Relaxed structures from a DFT study of gaseous AcOnBu; name: butyl acetate

They can include metastable forms and fragments. An ion may have rearranged or come apart. Learned potentials proposed many of the starting structures.

The neutral form of the molecule with SMILES CCCCOC(C)=O (6 C, 12 H and 2 O atoms, singlet), relaxed in ωB97X-D3(BJ):
20
pbc="F F F"
C 2.117 2.068 1.144
C 0.824 1.42 0.653
C 0.57 0.051 1.286
C -0.713 -0.613 0.823
O -0.592 -0.891 -0.585
C -1.665 -1.463 -1.167
C -1.425 -1.696 -2.638
O -2.676 -1.741 -0.57
H 2.278 3.052 0.677
H 2.1 2.215 2.237
H 2.991 1.438 0.908
H 0.854 1.309 -0.444
H -0.033 2.082 0.872
H 1.419 -0.624 1.078
H 0.515 0.153 2.385
H -0.9 -1.558 1.356
H -1.589 0.037 0.983
H -2.298 -2.192 -3.08
H -1.247 -0.734 -3.14
H -0.527 -2.314 -2.778

The cation of the molecule with SMILES CCCCOC(C)=O (6 C, 12 H and 2 O atoms, charge +1, doublet), relaxed in ωB97X-D3(BJ):
20
pbc="F F F"
C -2.373 1.198 -0.73
C -1.263 0.276 -1.103
C -1.084 -1.045 -0.408
C 0.337 -1.59 -0.438
O 1.211 -1.052 0.629
C 1.542 0.176 0.764
C 2.607 0.493 1.747
O 1.036 1.142 0.095
H -3.33 0.806 -1.129
H -2.239 2.2 -1.162
H -2.496 1.283 0.362
H -0.879 0.336 -2.134
H 0.217 0.904 -0.48
H -1.711 -1.801 -0.921
H -1.453 -1.013 0.631
H 0.851 -1.392 -1.392
H 0.368 -2.665 -0.229
H 2.754 -0.342 2.441
H 2.365 1.425 2.276
H 3.54 0.66 1.181

The anion of the molecule with SMILES CCCCOC(C)=O (6 C, 12 H and 2 O atoms, charge -1, doublet), relaxed in ωB97X-D3(BJ):
20
pbc="F F F"
C 1.924 1.109 0.911
C 0.456 1.095 1.335
C 0.003 -0.304 1.798
C -1.451 -0.373 2.118
O 0.604 -0.986 -1.46
C -0.512 -0.604 -1.899
C -0.808 -0.962 -3.379
O -1.417 0.008 -1.277
H 2.24 2.115 0.583
H 2.589 0.802 1.74
H 2.061 0.411 0.07
H -0.175 1.367 0.473
H 0.273 1.835 2.139
H 0.219 -0.978 0.948
H 0.614 -0.623 2.664
H -1.821 -0.441 3.149
H -2.167 -0.253 1.298
H -1.071 -2.033 -3.435
H -1.65 -0.374 -3.776
H 0.089 -0.811 -4

The neutral form of the molecule with SMILES CCCC[O] (4 C, 9 H and 1 O atoms, doublet), relaxed in ωB97X-D3(BJ):
14
pbc="F F F"
C 1.033 1.679 0.076
C 0.56 0.276 0.449
C -0.52 -0.261 -0.491
C -1.025 -1.643 -0.086
O -1.649 -1.711 1.135
H 1.455 1.702 -0.942
H 1.81 2.04 0.769
H 0.198 2.399 0.105
H 1.419 -0.42 0.449
H 0.164 0.274 1.479
H -0.13 -0.316 -1.524
H -1.377 0.434 -0.515
H -0.2 -2.392 -0.07
H -1.737 -2.061 -0.834

The cation of the molecule with SMILES CCCC[O] (4 C, 9 H and 1 O atoms, charge +1, singlet), relaxed in ωB97X-D3(BJ):
14
pbc="F F F"
C 1.026 1.635 0.092
C 0.494 0.238 0.416
C -0.597 -0.198 -0.562
C -1.177 -1.521 -0.345
O -0.839 -2.309 0.583
H 1.464 1.669 -0.917
H 1.807 1.922 0.809
H 0.224 2.387 0.147
H 1.33 -0.485 0.38
H 0.089 0.234 1.445
H -0.26 -0.199 -1.621
H -1.462 0.498 -0.59
H -0.131 -1.943 1.161
H -1.969 -1.927 -0.995

The anion of the molecule with SMILES CCCC[O] (4 C, 9 H and 1 O atoms, charge -1, singlet), relaxed in ωB97X-D3(BJ):
14
pbc="F F F"
C 1.029 1.679 0.084
C 0.553 0.268 0.436
C -0.512 -0.288 -0.504
C -1.06 -1.663 -0.02
O -1.591 -1.645 1.211
H 1.465 1.718 -0.932
H 1.797 2.048 0.789
H 0.188 2.395 0.105
H 1.418 -0.423 0.446
H 0.128 0.24 1.453
H -0.102 -0.376 -1.535
H -1.361 0.423 -0.546
H -0.178 -2.381 -0.144
H -1.774 -1.996 -0.844

The neutral form of the molecule with SMILES CCCCO[C]=O (5 C, 9 H and 2 O atoms, doublet), relaxed in ωB97X-D3(BJ):
16
pbc="F F F"
C -2.339 -0.64 0.332
C -0.813 -0.642 0.373
C -0.21 0.684 -0.094
C 1.303 0.717 -0.062
O 1.799 -0.258 -1.037
C 3.106 -0.379 -1.115
O 3.97 0.176 -0.517
H -2.756 0.151 0.977
H -2.751 -1.602 0.674
H -2.709 -0.463 -0.691
H -0.466 -0.854 1.4
H -0.423 -1.458 -0.259
H -0.57 1.507 0.55
H -0.551 0.918 -1.117
H 1.706 1.703 -0.339
H 1.705 0.439 0.926

The cation of the molecule with SMILES CCCCO[C]=O (5 C, 9 H and 2 O atoms, charge +1, singlet), relaxed in ωB97X-D3(BJ):
16
pbc="F F F"
C -2.195 0.449 -0.063
C -0.703 0.292 -0.354
C -0.027 -0.691 0.606
C 1.359 -1.091 0.252
O 2.335 0.253 0.342
C 2.407 1.16 -0.438
O 2.53 2.041 -1.144
H -2.65 1.179 -0.748
H -2.725 -0.507 -0.189
H -2.365 0.801 0.967
H -0.222 1.284 -0.268
H -0.557 -0.049 -1.395
H -0.555 -1.668 0.582
H -0.077 -0.355 1.654
H 1.905 -1.699 0.982
H 1.538 -1.399 -0.786

The anion of the molecule with SMILES CCCCO[C]=O (5 C, 9 H and 2 O atoms, charge -1, singlet), relaxed in ωB97X-D3(BJ):
16
pbc="F F F"
C -2.24 0.35 0.112
C -0.724 0.451 -0.059
C 0.028 -0.761 0.487
C 1.543 -0.68 0.265
O 1.876 -0.642 -1.098
C 2.383 0.7 -1.7
O 2.441 1.585 -0.873
H -2.64 -0.537 -0.409
H -2.521 0.258 1.177
H -2.758 1.236 -0.294
H -0.466 0.566 -1.125
H -0.346 1.363 0.435
H -0.356 -1.678 -0.001
H -0.177 -0.869 1.572
H 1.934 0.223 0.777
H 2.022 -1.565 0.736

The neutral form of the molecule with SMILES CCC[CH]OC(C)=O (6 C, 11 H and 2 O atoms, doublet), relaxed in ωB97X-D3(BJ):
19
pbc="F F F"
C 2.333 0.674 -0.748
C 1.911 -0.589 0.001
C 1.119 -0.297 1.293
C -0.162 0.428 1.076
O -1.108 -0.281 0.364
C -2.218 0.376 -0.081
C -3.145 -0.575 -0.791
O -2.402 1.553 0.087
H 2.909 0.428 -1.654
H 2.963 1.32 -0.115
H 1.458 1.267 -1.059
H 1.293 -1.226 -0.655
H 2.801 -1.185 0.263
H 1.738 0.307 1.977
H 0.915 -1.254 1.808
H -0.305 1.508 1.121
H -4.011 -0.025 -1.177
H -2.612 -1.072 -1.616
H -3.477 -1.357 -0.092

The cation of the molecule with SMILES CCC[CH]OC(C)=O (6 C, 11 H and 2 O atoms, charge +1, singlet), relaxed in ωB97X-D3(BJ):
19
pbc="F F F"
C -3.148 0.427 0.456
C -1.645 0.445 0.185
C -1.017 -0.929 0.403
C 0.423 -1.056 0.175
O 1.123 -0.078 -0.18
C 2.686 -0.337 -0.396
C 3.264 0.959 -0.806
O 3.057 -1.422 -0.204
H -3.58 1.424 0.294
H -3.668 -0.277 -0.213
H -3.365 0.133 1.496
H -1.447 0.771 -0.849
H -1.147 1.175 0.844
H -1.18 -1.325 1.428
H -1.475 -1.721 -0.227
H 0.937 -2.025 0.312
H 2.769 1.3 -1.728
H 4.342 0.831 -0.967
H 3.071 1.705 -0.021

The anion of the molecule with SMILES CCC[CH]OC(C)=O (6 C, 11 H and 2 O atoms, charge -1, singlet), relaxed in ωB97X-D3(BJ):
19
pbc="F F F"
C -2.907 0.117 -1.184
C -1.394 0.177 -0.958
C -0.868 -0.888 0.011
C 0.632 -0.829 0.246
O 0.781 0.338 1.21
C 1.933 0.938 1.378
C 3.127 0.397 0.617
O 2.043 1.899 2.139
H -3.254 0.893 -1.889
H -3.209 -0.865 -1.593
H -3.457 0.258 -0.237
H -0.857 0.067 -1.916
H -1.118 1.171 -0.564
H -1.47 -0.81 0.952
H -1.088 -1.888 -0.413
H 0.892 -1.701 0.889
H 3.421 -0.58 1.031
H 3.962 1.108 0.706
H 2.83 0.197 -0.424
